Relaxed surfaces of SrCr4N4 (I4/m)

Miller indices refer to the conventional cell with roughly a = 7.8 Å, c = 3.2 Å. A slab's termination, or an adsorbate's site, needn't be the most stable one. Unless it was free, the lattice is the bulk crystal's, which may come from another functional.

A (121) slab (20 Cr, 20 N and 5 Sr atoms, net moment 1 μB), relaxed in r2SCAN:
45
Lattice="5.8833 0 0 1.2043 7.215 0 0 0 26.9921" pbc="T T F"
N 2.066 3.336 8.009
Sr 6.337 5.329 8.341
N 0.277 0.632 8.508
Cr 4.329 1.305 8.788
Cr 3.192 6.975 8.83
Cr 1.064 2.26 9.028
N 5.121 3.128 9.074
Cr 3.326 3.809 9.152
N 2.719 5.404 9.926
N 4.817 7.101 9.915
N 1.105 2.403 10.936
Cr 2.855 1.484 11.01
Cr 5.099 3.184 11.033
Sr 7.051 7.175 11.136
Cr 4.247 5.73 11.237
Cr 1.994 4.163 11.357
N 5.982 4.832 11.422
N 2.356 0.03 12.347
N 4.349 1.878 12.274
N 1.92 4.176 13.328
Cr 3.676 3.312 13.408
Cr 5.887 4.953 13.398
Sr 0.803 1.83 13.496
Cr 3.813 0.348 13.584
Cr 2.806 5.922 13.594
N 6.774 6.699 13.664
N 5.133 3.63 14.645
N 3.14 1.782 14.718
N 2.712 6.043 15.57
Cr 6.7 6.712 15.636
Cr 4.446 5.145 15.755
Sr 1.642 3.7 15.856
Cr 2.39 0.476 15.959
Cr 4.634 2.176 15.982
N 0.501 1.257 16.056
N 3.876 3.774 17.077
N 5.974 5.471 17.066
Cr 5.367 7.066 17.84
N 2.368 0.532 17.918
Cr 0.542 1.4 17.964
Cr 3.16 2.355 18.204
Cr 5.501 3.9 18.162
N 1.329 3.028 18.484
Sr 2.356 5.546 18.651
N 5.423 0.324 18.983
